Relaxed structures from a DFT study of S at the Σ7 (321)[-111] symmetric tilt grain boundary in fcc Ir

They can include metastable forms and reference structures, such as a clean host or a free molecule. Learned potentials proposed many of the starting structures, and made any amorphous part.

A periodic cell (143 Ir and 1 S atoms), relaxed in r2SCAN with the first 24 atoms held:
144
Lattice="8.8796 -4.1531 0 2.2199 8.3061 0 0 0 25.2326" pbc="T T T"
Ir 6.044 -2.515 0.535
Ir 3.824 1.638 0.535
Ir 1.605 5.791 0.535
Ir 3.997 -0.877 0.887
Ir 1.778 3.276 0.887
Ir 8.437 3.276 0.887
Ir 1.645 0.376 1.403
Ir 8.305 0.376 1.403
Ir 6.084 4.529 1.403
Ir 8.294 -2.226 1.959
Ir 6.074 1.927 1.959
Ir 3.854 6.08 1.959
Ir 4.964 -2.226 23.273
Ir 2.744 1.927 23.273
Ir 9.404 1.927 23.273
Ir 4.974 0.376 23.83
Ir 2.755 4.529 23.83
Ir 9.414 4.529 23.83
Ir 7.328 -0.877 24.346
Ir 5.107 3.276 24.346
Ir 2.888 7.429 24.346
Ir 0.495 1.638 24.697
Ir 7.154 1.638 24.697
Ir 4.934 5.791 24.697
Ir 6.105 -0.738 2.468
Ir 3.889 3.415 2.468
Ir 10.546 3.416 2.469
Ir 3.872 0.733 2.974
Ir 1.654 4.89 2.973
Ir 8.312 4.887 2.974
Ir 1.659 2.23 3.48
Ir 8.313 2.222 3.474
Ir 6.095 6.374 3.474
Ir 1.666 -0.44 3.997
Ir 8.324 -0.439 3.987
Ir 6.105 3.715 3.994
Ir 8.321 -3.11 4.496
Ir 6.1 1.038 4.5
Ir 3.88 5.198 4.505
Ir 6.11 -1.633 5.042
Ir 3.903 2.525 5.045
Ir 10.543 2.521 5.037
Ir 1.666 3.993 5.538
Ir 3.886 -0.157 5.55
Ir 8.327 3.998 5.55
Ir 1.655 1.331 6.032
Ir 8.315 1.334 6.028
Ir 6.094 5.484 6.036
Ir 8.334 -1.319 6.57
Ir 6.11 2.824 6.572
Ir 3.873 6.989 6.587
Ir 6.098 0.167 7.062
Ir 3.878 4.327 7.064
Ir 10.528 4.322 7.052
Ir 6.104 -2.523 7.576
Ir 3.885 1.651 7.567
Ir 1.639 5.791 7.556
Ir 3.89 -1.035 8.106
Ir 1.669 3.124 8.098
Ir 8.346 3.117 8.132
Ir 1.648 0.472 8.594
Ir 8.323 0.49 8.613
Ir 6.116 4.591 8.606
Ir 8.312 -2.165 9.114
Ir 6.114 1.947 9.135
Ir 3.872 6.072 9.14
Ir 6.117 -0.722 9.64
Ir 3.894 3.425 9.632
S 2.25 7.604 9.998
Ir 3.91 0.762 10.127
Ir 1.634 4.874 10.139
Ir 8.294 4.902 10.107
Ir 8.303 2.209 10.665
Ir 1.682 2.255 10.658
Ir 6.147 6.38 10.674
Ir 8.345 -0.376 11.23
Ir 6.131 3.78 11.21
Ir 1.857 -0.32 11.277
Ir 8.226 -3.242 11.639
Ir 3.766 5.032 11.734
Ir 5.977 0.855 11.755
Ir 6.18 -1.665 12.076
Ir 3.945 2.522 12.076
Ir 10.607 2.522 12.064
Ir 9.508 -1.65 13.151
Ir 7.276 2.511 13.152
Ir 5.08 6.642 13.184
Ir 2.696 0.885 13.543
Ir 9.327 0.878 13.497
Ir 7.121 5.021 13.523
Ir 5.033 -0.391 14.024
Ir 2.794 3.757 14.031
Ir 9.464 3.758 14.017
Ir 7.251 -1.942 14.57
Ir 5.022 2.211 14.572
Ir 2.808 6.367 14.573
Ir 0.559 0.73 15.085
Ir 7.219 0.734 15.09
Ir 4.995 4.871 15.101
Ir 2.788 -0.746 15.609
Ir 9.441 -0.741 15.591
Ir 7.226 3.406 15.6
Ir 5.01 -2.23 16.095
Ir 2.784 1.927 16.11
Ir 9.449 1.928 16.088
Ir 4.997 0.433 16.619
Ir 2.775 4.587 16.618
Ir 9.439 4.589 16.616
Ir 7.221 -1.046 17.124
Ir 5.002 3.101 17.128
Ir 2.782 7.259 17.12
Ir 0.552 1.632 17.662
Ir 7.213 1.628 17.662
Ir 4.992 5.779 17.666
Ir 2.774 0.151 18.172
Ir 9.432 0.154 18.168
Ir 7.214 4.303 18.171
Ir 5.006 -1.337 18.654
Ir 2.786 2.82 18.658
Ir 9.447 2.819 18.652
Ir 7.209 -2.831 19.199
Ir 4.989 1.32 19.201
Ir 2.769 5.476 19.2
Ir 0.56 -0.165 19.683
Ir 7.221 -0.166 19.686
Ir 5.001 3.986 19.687
Ir 9.442 -1.643 20.191
Ir 7.223 2.51 20.191
Ir 5.002 6.663 20.192
Ir 2.774 1.033 20.73
Ir 9.434 1.034 20.728
Ir 7.214 5.186 20.729
Ir 4.998 -0.449 21.237
Ir 2.779 3.706 21.237
Ir 9.439 3.705 21.235
Ir 7.207 -1.939 21.761
Ir 4.988 2.213 21.763
Ir 2.767 6.368 21.762
Ir 0.547 0.731 22.258
Ir 7.207 0.73 22.257
Ir 4.987 4.883 22.258
Ir 2.779 -0.743 22.761
Ir 9.439 -0.743 22.76
Ir 7.219 3.41 22.761

A slab (144 Ir and 1 S atoms), relaxed in r2SCAN with the first 24 atoms held:
145
Lattice="8.8796 -4.1531 0 2.2199 8.3061 0 0 0 37.08" pbc="T T F"
Ir 4.966 -2.221 16.586
Ir 2.746 1.932 16.586
Ir 9.406 1.932 16.586
Ir 4.966 0.387 17.135
Ir 2.747 4.539 17.135
Ir 9.406 4.539 17.135
Ir 7.329 -0.869 17.655
Ir 5.109 3.284 17.655
Ir 2.889 7.437 17.655
Ir 0.492 1.646 18.005
Ir 7.152 1.646 18.005
Ir 4.932 5.799 18.005
Ir 6.042 -2.507 19.076
Ir 3.822 1.646 19.076
Ir 1.602 5.799 19.076
Ir 3.999 -0.869 19.426
Ir 1.779 3.284 19.426
Ir 8.438 3.284 19.426
Ir 1.636 0.387 19.946
Ir 8.297 0.386 19.946
Ir 6.076 4.539 19.946
Ir 8.296 -2.221 20.495
Ir 6.076 1.932 20.495
Ir 3.856 6.085 20.495
Ir 9.526 -1.605 6.495
Ir 7.306 2.548 6.495
Ir 5.086 6.701 6.495
Ir 2.789 1.036 6.932
Ir 9.449 1.036 6.932
Ir 7.229 5.189 6.932
Ir 4.989 -0.463 7.404
Ir 2.769 3.69 7.404
Ir 9.429 3.69 7.404
Ir 7.229 -1.944 7.843
Ir 5.009 2.21 7.843
Ir 2.789 6.363 7.843
Ir 0.527 0.702 8.301
Ir 7.186 0.702 8.301
Ir 4.967 4.855 8.301
Ir 2.757 -0.736 8.905
Ir 9.417 -0.736 8.905
Ir 7.197 3.417 8.905
Ir 5.003 -2.207 9.433
Ir 2.783 1.946 9.433
Ir 9.443 1.946 9.433
Ir 5.009 0.461 9.932
Ir 2.789 4.614 9.932
Ir 9.449 4.614 9.932
Ir 7.226 -1.016 10.424
Ir 5.006 3.137 10.424
Ir 2.786 7.29 10.424
Ir 0.546 1.647 10.956
Ir 7.206 1.647 10.956
Ir 4.986 5.8 10.956
Ir 2.766 0.162 11.446
Ir 9.426 0.162 11.446
Ir 7.206 4.315 11.446
Ir 4.996 -1.328 11.951
Ir 2.776 2.825 11.951
Ir 9.436 2.825 11.951
Ir 7.205 -2.828 12.493
Ir 4.985 1.325 12.493
Ir 2.765 5.478 12.493
Ir 0.56 -0.158 12.984
Ir 7.22 -0.158 12.984
Ir 5 3.995 12.984
Ir 9.44 -1.636 13.499
Ir 7.22 2.517 13.499
Ir 5 6.67 13.499
Ir 2.777 1.043 14.031
Ir 9.437 1.043 14.031
Ir 7.217 5.196 14.031
Ir 4.998 -0.442 14.542
Ir 2.778 3.711 14.542
Ir 9.438 3.711 14.542
Ir 7.205 -1.934 15.061
Ir 4.985 2.219 15.062
Ir 2.765 6.372 15.062
Ir 0.547 0.732 15.559
Ir 7.207 0.732 15.559
Ir 4.987 4.885 15.559
Ir 2.777 -0.742 16.059
Ir 9.437 -0.742 16.059
Ir 7.217 3.411 16.059
Ir 6.107 -0.742 21.021
Ir 3.886 3.412 21.022
Ir 10.546 3.412 21.022
Ir 3.878 0.733 21.521
Ir 1.657 4.887 21.523
Ir 8.316 4.886 21.521
Ir 1.654 2.22 22.017
Ir 8.314 2.219 22.018
Ir 6.095 6.374 22.017
Ir 1.67 -0.442 22.537
Ir 8.328 -0.44 22.543
Ir 6.108 3.712 22.538
Ir 8.326 -3.109 23.049
Ir 3.887 5.198 23.05
Ir 6.107 1.04 23.051
Ir 6.109 -1.636 23.584
Ir 3.889 2.516 23.581
Ir 10.55 2.52 23.584
Ir 3.891 -0.156 24.097
Ir 1.669 3.993 24.097
Ir 8.328 3.998 24.097
Ir 1.654 1.325 24.587
Ir 8.316 1.323 24.585
Ir 6.096 5.481 24.59
Ir 8.325 -1.33 25.134
Ir 6.104 2.829 25.121
Ir 3.89 6.98 25.129
Ir 6.098 0.168 25.634
Ir 3.877 4.314 25.633
Ir 10.539 4.311 25.629
Ir 6.098 -2.509 26.131
Ir 3.878 1.65 26.124
Ir 1.655 5.797 26.128
Ir 8.331 3.119 26.633
Ir 3.894 -1.014 26.659
Ir 1.671 3.135 26.657
Ir 8.335 0.447 27.172
Ir 1.679 0.465 27.152
Ir 6.12 4.612 27.151
Ir 3.892 6.098 27.639
Ir 8.329 -2.199 27.66
Ir 6.125 1.934 27.675
Ir 6.079 -0.733 28.162
Ir 3.869 3.414 28.168
Ir 10.524 3.422 28.165
Ir 3.863 0.713 28.768
Ir 1.64 4.859 28.772
Ir 8.302 4.867 28.771
Ir 1.671 2.214 29.247
Ir 8.355 2.241 29.203
Ir 6.125 6.368 29.242
Ir 1.672 -0.469 29.673
Ir 6.095 3.707 29.673
Ir 8.355 -0.462 29.767
Ir 8.355 -3.157 30.141
Ir 3.895 5.199 30.143
Ir 6.103 1.102 30.223
Ir 6.134 -1.638 30.608
Ir 10.638 2.549 30.582
Ir 3.943 2.586 30.586
S 7.273 -0.059 31.798

A slab (144 Ir and 1 S atoms), relaxed in r2SCAN with the first 24 atoms held:
145
Lattice="8.8796 -4.1531 0 2.2199 8.3061 0 0 0 37.08" pbc="T T F"
Ir 4.966 -2.221 16.586
Ir 2.746 1.932 16.586
Ir 9.406 1.932 16.586
Ir 4.966 0.387 17.135
Ir 2.747 4.539 17.135
Ir 9.406 4.539 17.135
Ir 7.329 -0.869 17.655
Ir 5.109 3.284 17.655
Ir 2.889 7.437 17.655
Ir 0.492 1.646 18.005
Ir 7.152 1.646 18.005
Ir 4.932 5.799 18.005
Ir 6.042 -2.507 19.076
Ir 3.822 1.646 19.076
Ir 1.602 5.799 19.076
Ir 3.999 -0.869 19.426
Ir 1.779 3.284 19.426
Ir 8.438 3.284 19.426
Ir 1.636 0.387 19.946
Ir 8.297 0.386 19.946
Ir 6.076 4.539 19.946
Ir 8.296 -2.221 20.495
Ir 6.076 1.932 20.495
Ir 3.856 6.085 20.495
Ir 9.526 -1.605 6.496
Ir 7.306 2.548 6.496
Ir 5.086 6.701 6.496
Ir 2.789 1.036 6.933
Ir 9.448 1.036 6.933
Ir 7.229 5.189 6.933
Ir 4.989 -0.463 7.404
Ir 2.769 3.69 7.404
Ir 9.429 3.69 7.404
Ir 7.229 -1.943 7.844
Ir 5.009 2.21 7.844
Ir 2.789 6.363 7.844
Ir 0.527 0.702 8.301
Ir 7.186 0.702 8.301
Ir 4.967 4.855 8.301
Ir 2.757 -0.736 8.905
Ir 9.417 -0.736 8.905
Ir 7.197 3.417 8.905
Ir 5.003 -2.207 9.433
Ir 2.783 1.946 9.433
Ir 9.443 1.946 9.433
Ir 5.009 0.461 9.932
Ir 2.789 4.614 9.932
Ir 9.449 4.614 9.933
Ir 7.226 -1.016 10.424
Ir 5.006 3.137 10.425
Ir 2.786 7.29 10.425
Ir 0.546 1.647 10.956
Ir 7.206 1.647 10.956
Ir 4.986 5.8 10.956
Ir 2.766 0.162 11.446
Ir 9.426 0.162 11.446
Ir 7.206 4.315 11.446
Ir 4.996 -1.328 11.952
Ir 2.776 2.825 11.952
Ir 9.436 2.825 11.952
Ir 7.205 -2.829 12.493
Ir 4.985 1.325 12.493
Ir 2.765 5.478 12.494
Ir 0.56 -0.159 12.984
Ir 7.22 -0.159 12.984
Ir 4.999 3.995 12.984
Ir 9.44 -1.636 13.499
Ir 7.22 2.517 13.499
Ir 5 6.67 13.499
Ir 2.777 1.043 14.031
Ir 9.437 1.043 14.031
Ir 7.217 5.196 14.031
Ir 4.998 -0.442 14.543
Ir 2.778 3.711 14.542
Ir 9.438 3.711 14.543
Ir 7.205 -1.934 15.062
Ir 4.985 2.219 15.062
Ir 2.765 6.373 15.062
Ir 0.548 0.732 15.559
Ir 7.207 0.732 15.559
Ir 4.987 4.885 15.56
Ir 2.777 -0.742 16.059
Ir 9.437 -0.742 16.059
Ir 7.217 3.411 16.059
Ir 6.107 -0.741 21.021
Ir 3.888 3.412 21.022
Ir 10.547 3.414 21.02
Ir 3.876 0.732 21.518
Ir 1.656 4.886 21.52
Ir 8.317 4.887 21.522
Ir 1.654 2.222 22.02
Ir 8.314 2.219 22.02
Ir 6.095 6.373 22.018
Ir 1.669 -0.44 22.537
Ir 8.327 -0.444 22.541
Ir 6.109 3.714 22.537
Ir 3.887 5.195 23.049
Ir 8.325 -3.11 23.051
Ir 6.101 1.042 23.052
Ir 6.109 -1.636 23.585
Ir 3.89 2.518 23.581
Ir 10.55 2.521 23.579
Ir 3.889 -0.159 24.096
Ir 1.666 3.995 24.096
Ir 8.33 3.999 24.102
Ir 1.654 1.325 24.585
Ir 8.314 1.33 24.574
Ir 6.096 5.479 24.589
Ir 8.326 -1.328 25.135
Ir 6.109 2.826 25.132
Ir 3.888 6.979 25.125
Ir 6.097 0.166 25.634
Ir 3.88 4.314 25.633
Ir 10.54 4.313 25.64
Ir 6.101 -2.499 26.127
Ir 3.879 1.645 26.123
Ir 1.649 5.783 26.107
Ir 3.892 -1.016 26.663
Ir 1.671 3.132 26.654
Ir 8.341 3.132 26.659
Ir 1.68 0.458 27.146
Ir 8.336 0.451 27.163
Ir 6.122 4.621 27.152
Ir 3.876 6.097 27.635
Ir 8.338 -2.209 27.676
Ir 6.117 1.944 27.653
Ir 6.087 -0.731 28.179
Ir 3.867 3.42 28.166
Ir 10.527 3.418 28.172
Ir 8.306 4.865 28.744
Ir 3.859 0.703 28.785
Ir 1.637 4.861 28.764
Ir 1.71 2.21 29.208
Ir 8.341 2.215 29.228
Ir 6.113 6.365 29.26
Ir 1.662 -0.47 29.664
Ir 6.104 3.705 29.675
Ir 8.326 -0.417 29.761
Ir 6.099 1.091 30.145
Ir 3.896 5.185 30.145
Ir 8.365 -3.16 30.227
Ir 6.111 -1.611 30.601
Ir 10.646 2.529 30.588
Ir 3.97 2.569 30.585
S 8.069 -1.516 31.79

A slab (144 Ir and 1 S atoms), relaxed in r2SCAN with the first 24 atoms held:
145
Lattice="8.8796 -4.1531 0 2.2199 8.3061 0 0 0 37.08" pbc="T T F"
Ir 4.966 -2.221 16.586
Ir 2.746 1.932 16.586
Ir 9.406 1.932 16.586
Ir 4.966 0.387 17.135
Ir 2.747 4.539 17.135
Ir 9.406 4.539 17.135
Ir 7.329 -0.869 17.655
Ir 5.109 3.284 17.655
Ir 2.889 7.437 17.655
Ir 0.492 1.646 18.005
Ir 7.152 1.646 18.005
Ir 4.932 5.799 18.005
Ir 6.042 -2.507 19.076
Ir 3.822 1.646 19.076
Ir 1.602 5.799 19.076
Ir 3.999 -0.869 19.426
Ir 1.779 3.284 19.426
Ir 8.438 3.284 19.426
Ir 1.636 0.387 19.946
Ir 8.297 0.386 19.946
Ir 6.076 4.539 19.946
Ir 8.296 -2.221 20.495
Ir 6.076 1.932 20.495
Ir 3.856 6.085 20.495
S 3.234 5.413 5.759
Ir 9.505 -1.622 6.488
Ir 7.282 2.562 6.497
Ir 5.045 6.657 6.466
Ir 2.798 1.041 6.937
Ir 9.374 1.022 6.9
Ir 7.24 5.196 6.941
Ir 2.822 3.695 7.313
Ir 4.983 -0.477 7.396
Ir 9.399 3.725 7.404
Ir 7.222 -1.927 7.833
Ir 2.747 6.393 7.836
Ir 5.011 2.199 7.85
Ir 0.526 0.723 8.318
Ir 7.213 0.714 8.316
Ir 5.002 4.855 8.381
Ir 2.761 -0.733 8.897
Ir 9.431 -0.733 8.902
Ir 7.198 3.415 8.916
Ir 5.001 -2.2 9.434
Ir 2.784 1.949 9.42
Ir 9.446 1.946 9.425
Ir 5.006 0.454 9.924
Ir 2.787 4.605 9.934
Ir 9.452 4.62 9.936
Ir 7.228 -1.017 10.426
Ir 5.005 3.126 10.427
Ir 2.783 7.287 10.413
Ir 0.548 1.647 10.956
Ir 7.203 1.645 10.959
Ir 4.983 5.801 10.96
Ir 9.426 0.164 11.444
Ir 2.759 0.149 11.461
Ir 7.206 4.316 11.45
Ir 2.777 2.82 11.942
Ir 9.437 2.828 11.95
Ir 5 -1.327 11.951
Ir 7.206 -2.828 12.495
Ir 4.981 1.321 12.496
Ir 2.764 5.479 12.491
Ir 0.556 -0.152 12.994
Ir 7.218 -0.157 12.986
Ir 4.999 3.992 12.984
Ir 9.44 -1.633 13.497
Ir 7.219 2.516 13.502
Ir 4.999 6.673 13.497
Ir 2.777 1.044 14.031
Ir 9.437 1.044 14.029
Ir 7.216 5.196 14.032
Ir 4.997 -0.444 14.545
Ir 2.778 3.711 14.541
Ir 9.436 3.71 14.541
Ir 7.206 -1.933 15.063
Ir 4.985 2.221 15.063
Ir 2.765 6.37 15.06
Ir 0.547 0.733 15.56
Ir 7.206 0.732 15.56
Ir 4.986 4.889 15.557
Ir 2.777 -0.742 16.064
Ir 9.437 -0.741 16.059
Ir 7.216 3.412 16.06
Ir 6.107 -0.742 21.022
Ir 3.887 3.411 21.022
Ir 10.546 3.411 21.021
Ir 3.877 0.732 21.521
Ir 1.657 4.885 21.521
Ir 8.317 4.885 21.521
Ir 1.655 2.22 22.019
Ir 8.315 2.219 22.019
Ir 6.095 6.373 22.019
Ir 1.668 -0.442 22.538
Ir 8.328 -0.442 22.538
Ir 6.108 3.711 22.538
Ir 8.327 -3.11 23.049
Ir 6.107 1.043 23.049
Ir 3.887 5.196 23.049
Ir 6.11 -1.636 23.581
Ir 3.89 2.517 23.581
Ir 10.55 2.517 23.581
Ir 3.89 -0.158 24.097
Ir 1.67 3.995 24.097
Ir 8.329 3.995 24.097
Ir 1.655 1.325 24.587
Ir 8.314 1.325 24.587
Ir 6.095 5.478 24.587
Ir 8.326 -1.328 25.129
Ir 6.106 2.825 25.129
Ir 3.886 6.978 25.129
Ir 6.096 0.162 25.635
Ir 3.876 4.315 25.635
Ir 10.536 4.315 25.635
Ir 6.096 -2.506 26.125
Ir 3.876 1.647 26.125
Ir 1.656 5.8 26.125
Ir 3.896 -1.016 26.656
Ir 1.677 3.137 26.656
Ir 8.336 3.137 26.656
Ir 1.679 0.461 27.148
Ir 8.339 0.461 27.148
Ir 6.119 4.614 27.148
Ir 8.333 -2.207 27.647
Ir 6.113 1.946 27.647
Ir 3.893 6.1 27.647
Ir 6.087 -0.736 28.175
Ir 3.867 3.417 28.175
Ir 10.527 3.417 28.175
Ir 3.857 0.702 28.78
Ir 1.637 4.855 28.779
Ir 8.297 4.855 28.779
Ir 1.679 2.21 29.237
Ir 8.339 2.21 29.237
Ir 6.119 6.363 29.237
Ir 1.659 -0.463 29.676
Ir 8.319 -0.463 29.676
Ir 6.099 3.69 29.676
Ir 8.339 -3.117 30.148
Ir 6.119 1.036 30.148
Ir 3.899 5.189 30.148
Ir 6.196 -1.605 30.584
Ir 3.976 2.548 30.585
Ir 10.635 2.548 30.584

A slab (143 Ir and 1 S atoms), relaxed in r2SCAN with the first 24 atoms held:
144
Lattice="8.8796 -4.1531 0 2.2199 8.3061 0 0 0 37.08" pbc="T T F"
Ir 4.966 -2.221 16.586
Ir 2.746 1.932 16.586
Ir 9.406 1.932 16.586
Ir 4.966 0.387 17.135
Ir 2.747 4.539 17.135
Ir 9.406 4.539 17.135
Ir 7.329 -0.869 17.655
Ir 5.109 3.284 17.655
Ir 2.889 7.437 17.655
Ir 0.492 1.646 18.005
Ir 7.152 1.646 18.005
Ir 4.932 5.799 18.005
Ir 6.042 -2.507 19.076
Ir 3.822 1.646 19.076
Ir 1.602 5.799 19.076
Ir 3.999 -0.869 19.426
Ir 1.779 3.284 19.426
Ir 8.438 3.284 19.426
Ir 1.636 0.387 19.946
Ir 8.297 0.386 19.946
Ir 6.076 4.539 19.946
Ir 8.296 -2.221 20.495
Ir 6.076 1.932 20.495
Ir 3.856 6.085 20.495
Ir 9.526 -1.605 6.496
Ir 7.306 2.548 6.496
Ir 5.086 6.701 6.496
Ir 2.789 1.036 6.933
Ir 9.449 1.036 6.933
Ir 7.229 5.189 6.933
Ir 4.99 -0.463 7.405
Ir 2.77 3.69 7.405
Ir 9.43 3.69 7.405
Ir 7.229 -1.944 7.844
Ir 5.01 2.209 7.844
Ir 2.79 6.362 7.844
Ir 0.527 0.702 8.302
Ir 7.187 0.702 8.302
Ir 4.967 4.855 8.301
Ir 2.758 -0.736 8.906
Ir 9.417 -0.736 8.905
Ir 7.197 3.417 8.906
Ir 5.003 -2.207 9.434
Ir 2.784 1.946 9.434
Ir 9.443 1.946 9.434
Ir 5.01 0.461 9.933
Ir 2.79 4.614 9.933
Ir 9.449 4.614 9.933
Ir 7.227 -1.017 10.425
Ir 5.006 3.136 10.425
Ir 2.787 7.289 10.425
Ir 0.546 1.647 10.956
Ir 7.206 1.647 10.956
Ir 4.986 5.8 10.956
Ir 2.767 0.162 11.446
Ir 9.427 0.162 11.446
Ir 7.207 4.315 11.446
Ir 4.996 -1.328 11.952
Ir 2.776 2.825 11.952
Ir 9.436 2.825 11.952
Ir 7.205 -2.829 12.493
Ir 4.985 1.324 12.493
Ir 2.765 5.477 12.494
Ir 0.56 -0.159 12.985
Ir 7.22 -0.159 12.984
Ir 5 3.995 12.984
Ir 9.44 -1.636 13.5
Ir 7.22 2.517 13.499
Ir 5 6.67 13.5
Ir 2.777 1.043 14.031
Ir 9.437 1.043 14.032
Ir 7.217 5.196 14.032
Ir 4.998 -0.442 14.543
Ir 2.779 3.711 14.543
Ir 9.438 3.711 14.543
Ir 7.205 -1.934 15.062
Ir 4.985 2.219 15.061
Ir 2.765 6.372 15.062
Ir 0.547 0.732 15.56
Ir 7.207 0.732 15.559
Ir 4.987 4.885 15.559
Ir 2.777 -0.742 16.06
Ir 9.437 -0.742 16.06
Ir 7.217 3.411 16.059
Ir 6.108 -0.74 21.022
Ir 3.888 3.41 21.021
Ir 10.547 3.413 21.013
Ir 3.875 0.733 21.521
Ir 1.658 4.886 21.52
Ir 8.318 4.886 21.52
Ir 1.656 2.219 22.016
Ir 8.315 2.22 22.019
Ir 6.095 6.374 22.015
Ir 1.665 -0.449 22.544
Ir 8.33 -0.441 22.531
Ir 6.112 3.718 22.541
Ir 6.108 1.042 23.047
Ir 3.887 5.196 23.045
Ir 8.323 -3.113 23.055
Ir 6.11 -1.636 23.581
Ir 3.895 2.518 23.581
Ir 10.544 2.513 23.573
Ir 3.888 -0.147 24.104
Ir 1.675 3.993 24.091
Ir 8.328 3.992 24.103
Ir 1.659 1.32 24.583
Ir 8.315 1.325 24.581
Ir 6.094 5.484 24.588
Ir 8.326 -1.335 25.13
Ir 6.108 2.829 25.126
Ir 3.887 6.981 25.126
Ir 6.103 0.161 25.632
Ir 3.885 4.319 25.631
Ir 10.541 4.308 25.621
Ir 6.102 -2.508 26.125
Ir 3.888 1.644 26.127
Ir 1.665 5.802 26.108
Ir 3.89 -1.017 26.649
Ir 1.683 3.129 26.629
Ir 8.35 3.135 26.671
Ir 8.321 0.448 27.129
Ir 1.69 0.461 27.146
Ir 6.114 4.621 27.166
Ir 6.106 1.938 27.641
Ir 8.342 -2.227 27.653
Ir 3.912 6.08 27.693
Ir 6.079 -0.73 28.172
Ir 3.86 3.447 28.177
Ir 10.552 3.383 28.24
Ir 1.61 4.867 28.621
Ir 8.311 4.854 28.781
Ir 3.877 0.752 28.859
Ir 1.686 2.22 29.189
Ir 8.342 2.196 29.237
Ir 6.149 6.376 29.184
Ir 6.137 3.661 29.631
Ir 1.668 -0.434 29.651
Ir 8.319 -0.447 29.672
Ir 8.35 -3.085 30.127
Ir 6.134 1.046 30.143
Ir 6.199 -1.6 30.588
Ir 3.907 2.827 30.634
Ir 2.118 6.323 30.605
S 3.02 4.594 31.593

A slab (144 Ir atoms), relaxed in r2SCAN with the first 24 atoms held:
144
Lattice="8.8796 -4.1531 0 2.2199 8.3061 0 0 0 37.08" pbc="T T F"
Ir 4.966 -2.221 16.586
Ir 2.746 1.932 16.586
Ir 9.406 1.932 16.586
Ir 4.966 0.387 17.135
Ir 2.747 4.539 17.135
Ir 9.406 4.539 17.135
Ir 7.329 -0.869 17.655
Ir 5.109 3.284 17.655
Ir 2.889 7.437 17.655
Ir 0.492 1.646 18.005
Ir 7.152 1.646 18.005
Ir 4.932 5.799 18.005
Ir 6.042 -2.507 19.076
Ir 3.822 1.646 19.076
Ir 1.602 5.799 19.076
Ir 3.999 -0.869 19.426
Ir 1.779 3.284 19.426
Ir 8.438 3.284 19.426
Ir 1.636 0.387 19.946
Ir 8.297 0.386 19.946
Ir 6.076 4.539 19.946
Ir 8.296 -2.221 20.495
Ir 6.076 1.932 20.495
Ir 3.856 6.085 20.495
Ir 9.523 -1.604 6.496
Ir 7.303 2.549 6.496
Ir 5.083 6.702 6.496
Ir 2.786 1.037 6.933
Ir 9.446 1.037 6.933
Ir 7.226 5.19 6.933
Ir 4.987 -0.462 7.405
Ir 2.767 3.691 7.405
Ir 9.427 3.691 7.404
Ir 7.227 -1.943 7.844
Ir 5.007 2.211 7.844
Ir 2.787 6.364 7.844
Ir 0.525 0.703 8.301
Ir 7.184 0.703 8.301
Ir 4.964 4.856 8.301
Ir 2.755 -0.735 8.905
Ir 9.415 -0.735 8.905
Ir 7.195 3.418 8.905
Ir 5.001 -2.206 9.433
Ir 2.781 1.947 9.433
Ir 9.441 1.947 9.433
Ir 5.007 0.462 9.932
Ir 2.787 4.615 9.933
Ir 9.447 4.615 9.933
Ir 7.224 -1.016 10.425
Ir 5.004 3.137 10.425
Ir 2.784 7.29 10.425
Ir 0.544 1.648 10.956
Ir 7.204 1.648 10.956
Ir 4.984 5.801 10.956
Ir 2.765 0.163 11.446
Ir 9.424 0.163 11.446
Ir 7.204 4.316 11.446
Ir 4.994 -1.328 11.952
Ir 2.774 2.826 11.952
Ir 9.434 2.826 11.952
Ir 7.203 -2.828 12.493
Ir 4.983 1.325 12.493
Ir 2.763 5.478 12.494
Ir 0.558 -0.158 12.984
Ir 7.218 -0.158 12.984
Ir 4.998 3.995 12.984
Ir 9.438 -1.635 13.5
Ir 7.219 2.518 13.499
Ir 4.999 6.671 13.5
Ir 2.776 1.043 14.031
Ir 9.435 1.043 14.032
Ir 7.216 5.197 14.031
Ir 4.997 -0.442 14.543
Ir 2.777 3.711 14.542
Ir 9.437 3.711 14.542
Ir 7.204 -1.934 15.062
Ir 4.984 2.22 15.061
Ir 2.764 6.373 15.062
Ir 0.547 0.732 15.56
Ir 7.206 0.732 15.559
Ir 4.987 4.885 15.559
Ir 2.776 -0.742 16.06
Ir 9.436 -0.742 16.059
Ir 7.216 3.411 16.059
Ir 6.105 -0.74 21.024
Ir 3.886 3.412 21.021
Ir 10.545 3.414 21.017
Ir 3.873 0.734 21.521
Ir 1.653 4.885 21.521
Ir 8.315 4.888 21.521
Ir 1.652 2.219 22.018
Ir 8.312 2.22 22.023
Ir 6.093 6.374 22.017
Ir 1.664 -0.445 22.547
Ir 8.325 -0.439 22.54
Ir 6.105 3.714 22.539
Ir 6.103 1.043 23.05
Ir 3.882 5.198 23.043
Ir 8.319 -3.108 23.054
Ir 6.108 -1.632 23.587
Ir 3.888 2.519 23.58
Ir 10.545 2.526 23.564
Ir 3.888 -0.149 24.108
Ir 1.671 4 24.09
Ir 8.323 3.996 24.102
Ir 1.649 1.324 24.583
Ir 8.312 1.33 24.593
Ir 6.091 5.482 24.586
Ir 8.32 -1.329 25.132
Ir 6.099 2.829 25.128
Ir 3.884 6.975 25.118
Ir 6.105 0.166 25.649
Ir 3.874 4.316 25.631
Ir 10.533 4.314 25.623
Ir 6.092 -2.506 26.133
Ir 3.872 1.643 26.122
Ir 1.657 5.801 26.122
Ir 1.67 3.138 26.632
Ir 3.877 -1.014 26.656
Ir 8.33 3.136 26.666
Ir 1.678 0.464 27.141
Ir 8.316 0.449 27.157
Ir 6.102 4.624 27.162
Ir 8.332 -2.215 27.668
Ir 6.093 1.942 27.65
Ir 3.9 6.077 27.694
Ir 6.096 -0.735 28.187
Ir 3.871 3.443 28.166
Ir 10.531 3.421 28.175
Ir 1.658 4.882 28.653
Ir 3.862 0.705 28.81
Ir 8.287 4.86 28.796
Ir 1.668 2.183 29.232
Ir 8.299 2.231 29.243
Ir 6.129 6.366 29.187
Ir 1.62 -0.455 29.65
Ir 6.095 3.661 29.652
Ir 8.373 -0.432 29.788
Ir 8.308 -3.153 30.162
Ir 6.116 1.029 30.158
Ir 6.213 -1.603 30.591
Ir 3.913 2.659 30.567
Ir 1.807 6.57 30.578
Ir 1.85 4.152 31.039
